Relaxed surfaces of LiGaFe2Ir4 (I41/amd)

Miller indices refer to the conventional cell with roughly a = 6.0 Å, c = 11.9 Å. A slab's termination, or an adsorbate's site, needn't be the most stable one. Unless it was free, the lattice is the bulk crystal's, which may come from another functional.

A (110) slab (12 Fe, 6 Ga, 24 Ir and 6 Li atoms, net moment 51.2 μB), relaxed in r2SCAN:
48
Lattice="7.2901 0 0 -2.4413 6.8692 0 0 0 24.865" pbc="T T F"
Li -1.221 3.435 6.698
Ga 3.645 0 6.936
Fe 1.233 1.738 7.176
Fe 3.616 5.132 7.176
Ir 6.056 0.816 7.281
Ir 3.62 2.546 7.312
Ir 1.229 4.323 7.312
Ir -1.207 6.053 7.281
Ir -0.007 2.602 9.201
Ir 4.855 4.267 9.201
Ga 0 0 9.332
Ir 2.45 0.875 9.299
Fe 4.855 1.702 9.302
Li 2.424 3.435 9.337
Fe -0.006 5.167 9.302
Ir 2.399 5.994 9.299
Fe 1.203 1.727 11.346
Ga -1.221 3.435 11.348
Fe 3.646 5.142 11.346
Li 3.645 0 11.376
Ir 6.055 0.848 11.42
Ir 3.633 2.559 11.394
Ir 1.216 4.31 11.394
Ir -1.206 6.021 11.42
Ir 2.41 0.848 13.445
Ir 2.439 6.021 13.445
Li 0 0 13.489
Fe 4.848 1.727 13.519
Ir -0.012 2.559 13.471
Ga 2.424 3.435 13.517
Ir 4.861 4.31 13.471
Fe 0.001 5.142 13.519
Ga 3.645 0 15.533
Li -1.221 3.435 15.528
Ir 6.095 0.875 15.566
Fe 1.21 1.702 15.563
Fe 3.639 5.167 15.563
Ir -1.246 5.994 15.566
Ir 3.638 2.602 15.664
Ir 1.21 4.267 15.664
Ir 2.411 0.816 17.584
Ir -0.025 2.546 17.553
Ir 4.874 4.323 17.553
Ir 2.438 6.053 17.584
Fe 4.878 1.738 17.689
Fe -0.029 5.132 17.689
Ga 0 0 17.929
Li 2.424 3.435 18.167

A (102) slab (20 Fe, 10 Ga, 40 Ir and 10 Li atoms, net moment 85.4 μB), relaxed in r2SCAN:
80
Lattice="5.9454 0 0 0 16.8309 0 0 0 22.7703" pbc="T T F"
Li 0 8.325 6.572
Li 0 12.764 6.579
Ga 0 4.231 7.003
Ga 0 16.794 7.015
Fe 2.973 8.472 7.147
Fe 2.973 12.604 7.13
Fe 2.973 0.061 7.234
Fe 2.973 4.14 7.236
Ir 1.45 2.102 7.303
Ir 4.496 2.102 7.303
Ir 1.528 6.276 7.275
Ir 4.417 6.276 7.275
Ir 1.388 10.537 7.257
Ir 4.558 10.537 7.257
Ir 1.563 14.771 7.32
Ir 4.383 14.771 7.32
Ir 1.445 8.419 9.207
Ir 4.501 8.419 9.207
Ga 2.973 10.541 9.246
Ir 1.479 12.687 9.196
Ir 4.466 12.687 9.196
Ir 1.509 0.025 9.333
Ir 4.436 0.025 9.333
Fe 0 2.106 9.335
Li 2.973 2.111 9.323
Ir 1.483 4.179 9.346
Ir 4.462 4.179 9.346
Fe 0 6.291 9.261
Ga 2.973 6.315 9.334
Fe 0 10.55 9.294
Fe 0 14.776 9.259
Li 2.973 14.763 9.359
Li 0 8.437 11.333
Fe 2.973 8.422 11.32
Ga 0 12.63 11.33
Fe 2.973 12.644 11.318
Ga 0 0.023 11.44
Ir 1.499 2.134 11.408
Ir 4.447 2.134 11.408
Li 0 4.215 11.438
Fe 2.973 4.23 11.45
Ir 1.445 6.326 11.385
Ir 4.501 6.326 11.385
Ir 1.499 10.519 11.362
Ir 4.447 10.519 11.362
Ir 1.486 14.742 11.385
Ir 4.459 14.742 11.385
Fe 2.973 0.008 11.452
Ga 2.973 6.337 13.436
Ir 1.483 8.474 13.425
Ir 4.462 8.474 13.425
Fe 0 10.547 13.435
Li 2.973 10.541 13.447
Ir 1.509 12.628 13.437
Ir 4.436 12.628 13.437
Li 2.973 14.721 13.412
Fe 0 2.103 13.476
Ga 2.973 2.111 13.525
Fe 0 6.361 13.51
Fe 0 14.707 13.511
Ir 1.445 4.234 13.563
Ir 4.501 4.234 13.563
Ir 1.479 16.797 13.574
Ir 4.466 16.797 13.574
Ir 1.388 2.116 15.513
Ir 4.558 2.116 15.513
Ir 1.528 6.377 15.495
Ir 4.417 6.377 15.495
Fe 2.973 8.512 15.534
Ir 1.45 10.55 15.467
Ir 4.496 10.55 15.467
Fe 2.973 12.592 15.537
Ir 1.563 14.713 15.451
Ir 4.383 14.713 15.451
Fe 2.973 0.049 15.64
Fe 2.973 4.181 15.623
Ga 0 8.422 15.768
Ga 0 12.689 15.755
Li 0 4.328 16.199
Li 0 16.719 16.192

A (103) slab (16 Fe, 8 Ga, 32 Ir and 8 Li atoms, net moment 68.6 μB), relaxed in r2SCAN with the first 24 atoms held:
64
Lattice="5.9454 0 0 -2.9727 10.724 0 0 0 27.1176" pbc="T T F"
Ir -1.486 8.658 11.301
Ir 1.486 8.658 11.301
Fe 0 0.015 11.697
Ga 2.973 0.017 11.7
Ir 1.462 2.08 12.113
Ir 4.484 2.08 12.113
Fe 0 4.145 12.528
Ga 2.973 4.143 12.526
Ir -1.486 6.227 12.925
Ir 1.486 6.227 12.925
Fe 0 8.271 13.354
Li 2.973 8.269 13.351
Ir -1.511 10.332 13.764
Ir 1.511 10.332 13.764
Li 0 1.671 14.177
Fe 2.973 1.669 14.174
Ir 1.486 3.714 14.603
Ir 4.459 3.714 14.603
Ga 0 5.797 15.002
Fe 2.973 5.795 14.999
Ir -1.511 7.86 15.415
Ir 1.511 7.86 15.415
Ga 0 9.923 15.828
Fe 2.973 9.925 15.83
Li 2.973 1.012 7.135
Ir -1.386 9.5 7.358
Ir 1.386 9.5 7.358
Fe 0 0.792 7.578
Ir 1.413 2.889 8.129
Ir 4.532 2.889 8.129
Ga 2.973 4.947 8.18
Fe 0 4.988 8.402
Ir -1.505 6.992 8.775
Ir 1.505 6.992 8.775
Ga 2.973 9.062 9.241
Fe 0 9.035 9.296
Ir 1.501 0.457 9.605
Ir 4.445 0.457 9.605
Fe 2.973 2.512 10.044
Li 0 2.481 10.118
Ir 1.467 4.577 10.454
Ir 4.478 4.577 10.454
Li 0 6.625 10.825
Fe 2.973 6.603 10.83
Ir 1.477 1.257 16.253
Ir 4.468 1.257 16.253
Li 2.973 3.32 16.601
Fe 0 3.326 16.655
Ir 1.505 5.379 17.057
Ir 4.441 5.379 17.057
Fe 0 7.465 17.424
Li 2.973 7.453 17.465
Ir -1.498 9.54 17.965
Ir 1.498 9.54 17.965
Fe 2.973 0.859 18.31
Ga 0 0.889 18.508
Ir 1.549 2.952 18.613
Ir 4.397 2.952 18.613
Fe 2.973 5.034 19.123
Ga 0 4.844 19.329
Ir -1.389 7.025 19.411
Ir 1.389 7.025 19.411
Fe 2.973 8.854 19.85
Li 0 9.213 20.179

A (101) slab (16 Fe, 8 Ga, 32 Ir and 8 Li atoms, net moment 68.6 μB), relaxed in r2SCAN:
64
Lattice="5.9454 0 0 0 13.313 0 0 0 24.9592" pbc="T T F"
Ir 1.396 10 7.424
Ir 4.549 10 7.424
Ga 2.973 7.982 7.597
Ga 0 1.227 7.928
Fe 0 7.985 7.881
Fe 2.973 1.042 7.998
Ir 1.4 12.495 8.477
Ir 4.545 12.495 8.477
Ir 1.493 6.109 8.61
Ir 4.452 6.109 8.61
Li 2.973 3.947 8.693
Fe 0 4.059 9.067
Fe 2.973 10.644 9.201
Li 0 10.584 9.344
Ir 1.519 2.04 9.781
Ir 4.426 2.04 9.781
Ir 1.48 8.654 9.861
Ir 4.465 8.654 9.861
Fe 0 0.01 10.442
Li 2.973 13.288 10.418
Li 0 6.668 10.544
Fe 2.973 6.667 10.525
Ir 1.492 4.644 11.063
Ir 4.454 4.644 11.063
Ir 1.497 11.337 11.171
Ir 4.449 11.337 11.171
Ga 0 2.681 11.837
Fe 2.973 2.699 11.84
Fe 0 9.312 11.808
Ga 2.973 9.307 11.828
Ir 1.513 0.681 12.441
Ir 4.432 0.681 12.441
Ir 1.46 7.331 12.518
Ir 4.486 7.331 12.518
Fe 0 5.313 13.12
Ga 2.973 5.33 13.122
Ga 0 12.017 13.131
Fe 2.973 12.013 13.151
Ir 1.476 9.988 13.788
Ir 4.47 9.988 13.788
Ir 1.481 3.368 13.896
Ir 4.464 3.368 13.896
Fe 0 1.345 14.434
Li 2.973 1.344 14.415
Li 0 8.037 14.541
Fe 2.973 8.002 14.517
Ir 1.492 12.671 15.098
Ir 4.453 12.671 15.098
Ir 1.454 5.972 15.178
Ir 4.492 5.972 15.178
Li 2.973 10.741 15.616
Fe 0 10.681 15.758
Fe 2.973 3.953 15.893
Ir 1.48 1.903 16.35
Ir 4.466 1.903 16.35
Li 0 4.065 16.266
Ir 1.572 8.83 16.482
Ir 4.373 8.83 16.482
Ga 2.973 6.785 17.031
Fe 0 6.97 16.962
Fe 2.973 0.027 17.079
Ga 0 0.03 17.363
Ir 1.577 11.325 17.535
Ir 4.369 11.325 17.535

A (213) slab (20 Fe, 10 Ga, 40 Ir and 10 Li atoms, net moment 84.6 μB), relaxed in r2SCAN:
80
Lattice="7.2901 0 0 2.4244 13.0714 0 0 0 25.9223" pbc="T T F"
Li 2.22 9.35 6.996
Fe 1.311 2.144 7.32
Ga 6.076 10.759 7.641
Ir 4.937 13.043 7.721
Li 4.156 2.174 8.212
Ir 7.22 0.106 8.265
Ir 7.256 8.658 8.318
Fe 1.23 6.403 8.371
Ir 3.636 10.875 8.631
Ir 2.305 4.082 8.688
Fe 4.761 8.584 8.816
Ir 7.232 12.787 8.994
Ga 7.14 4.017 9.184
Ir 6.152 6.371 9.199
Fe 8.495 10.614 9.288
Ga 3.657 6.095 9.593
Ir 2.359 8.348 9.571
Ir 1.296 1.772 9.714
Fe 4.883 12.582 10.097
Ir 4.834 3.875 10.17
Ir 6.054 10.297 10.242
Fe 6.071 1.618 10.289
Li 7.292 8.078 10.673
Ir 1.227 5.849 10.814
Ir 2.395 12.376 10.771
Li 3.624 10.134 10.998
Fe 2.441 3.615 11.113
Ir 3.7 1.415 11.259
Ir 4.808 7.888 11.255
Fe 6.082 5.619 11.611
Ga 7.244 12.177 11.56
Ir 7.281 3.37 11.818
Ir 8.515 9.954 11.848
Fe 2.399 7.671 12.115
Ga 1.247 1.108 12.186
Ir 3.611 5.45 12.364
Ir 4.857 11.895 12.5
Li 4.871 3.221 12.642
Fe 6.087 9.64 12.674
Ir 6.065 0.944 12.861
Ir 7.311 7.392 13.061
Fe 2.423 11.767 13.248
Li 1.215 5.115 13.28
Ir 3.654 9.512 13.422
Ir 2.475 2.886 13.558
Ga 4.839 7.228 13.736
Fe 3.687 0.665 13.808
Ir 6.096 4.966 14.104
Ir 7.286 11.453 14.075
Fe 7.294 2.717 14.311
Ga 8.557 9.23 14.362
Ir 1.278 0.448 14.667
Ir 2.386 6.921 14.664
Fe 3.645 4.721 14.809
Li 4.887 11.273 14.924
Ir 4.86 2.487 15.108
Li 6.084 0.258 15.25
Ir 6.116 9.031 15.152
Fe 7.306 6.718 15.634
Ir 2.456 11.111 15.68
Ir 1.253 4.46 15.753
Fe 3.628 8.826 15.826
Ir 4.791 6.564 16.209
Ga 2.43 2.241 16.329
Ir 6.152 13.059 16.351
Fe 7.306 10.793 16.635
Ir 7.224 1.965 16.723
Ga 6.236 4.319 16.738
Ir 8.569 8.62 16.928
Fe 3.75 12.824 17.106
Ir 3.781 4.254 17.234
Ir 4.875 10.532 17.291
Fe 4.856 1.933 17.551
Ir 8.545 12.749 17.604
Li 1.93 6.162 17.71
Ir 6.157 8.23 17.657
Ir 3.573 8.364 18.202
Ga 2.435 10.648 18.281
Fe 4.776 6.192 18.602
Li 6.291 12.057 18.926

A (211) slab (16 Fe, 8 Ga, 32 Ir and 8 Li atoms, net moment 69.9 μB), relaxed in r2SCAN:
64
Lattice="7.2901 0 0 0.017 11.1284 0 0 0 24.657" pbc="T T F"
Li 5.003 4.69 7.143
Ir 0.459 3.927 7.562
Fe 1.206 10.444 7.606
Ir 6.083 0.015 7.98
Ga 3.673 0.83 8.037
Ir 2.415 5.496 8.034
Fe 7.296 6.435 8.133
Ir 1.243 1.65 8.427
Ir 4.842 7.078 8.513
Ga 2.439 7.986 8.573
Fe 6.037 2.366 8.727
Ir 3.63 3.2 9.027
Ir 7.288 8.79 9.025
Fe 4.81 9.502 9.32
Ir 6.131 4.749 9.638
Li 1.287 3.981 9.693
Ir 2.447 10.314 9.72
Li 0.022 0.029 10.082
Fe 3.69 5.555 10.124
Ir 4.859 0.757 10.394
Ir 1.242 6.402 10.408
Fe 2.432 1.592 10.647
Ga 6.088 7.159 10.728
Ir 3.615 7.964 11.049
Ir 7.281 2.369 11.053
Ga 4.864 3.19 11.287
Fe 1.223 8.763 11.359
Ir 6.046 9.552 11.651
Ir 2.449 3.98 11.764
Fe 0.026 4.789 11.981
Li 3.642 10.333 12
Ir 1.202 0.021 12.303
Ir 4.884 5.545 12.354
Fe 6.06 0.777 12.676
Li 2.461 6.362 12.657
Ir 3.637 1.586 12.893
Ir 0.057 7.142 13.006
Fe 4.88 7.932 13.298
Ga 1.223 2.376 13.37
Ir 6.095 3.197 13.604
Ir 2.488 8.73 13.608
Ga 0.016 9.536 13.929
Fe 3.654 3.974 14.01
Ir 4.862 10.293 14.249
Ir 1.227 4.809 14.263
Fe 2.396 0.011 14.533
Li 6.064 5.537 14.575
Ir 3.656 6.38 14.937
Ir 7.246 0.817 15.019
Li 4.799 1.585 14.964
Fe 1.293 7.192 15.337
Ir 2.456 2.366 15.63
Ir 6.106 7.904 15.632
Fe 0.05 3.2 15.93
Ga 3.664 8.708 16.084
Ir 1.262 9.617 16.144
Ir 4.844 3.916 16.23
Fe 6.098 10.259 16.524
Ir 3.671 0.07 16.623
Ga 2.413 4.736 16.62
Ir 7.294 5.551 16.677
Ir 5.627 1.639 17.095
Fe 4.898 6.25 17.051
Li 1.084 0.876 17.514
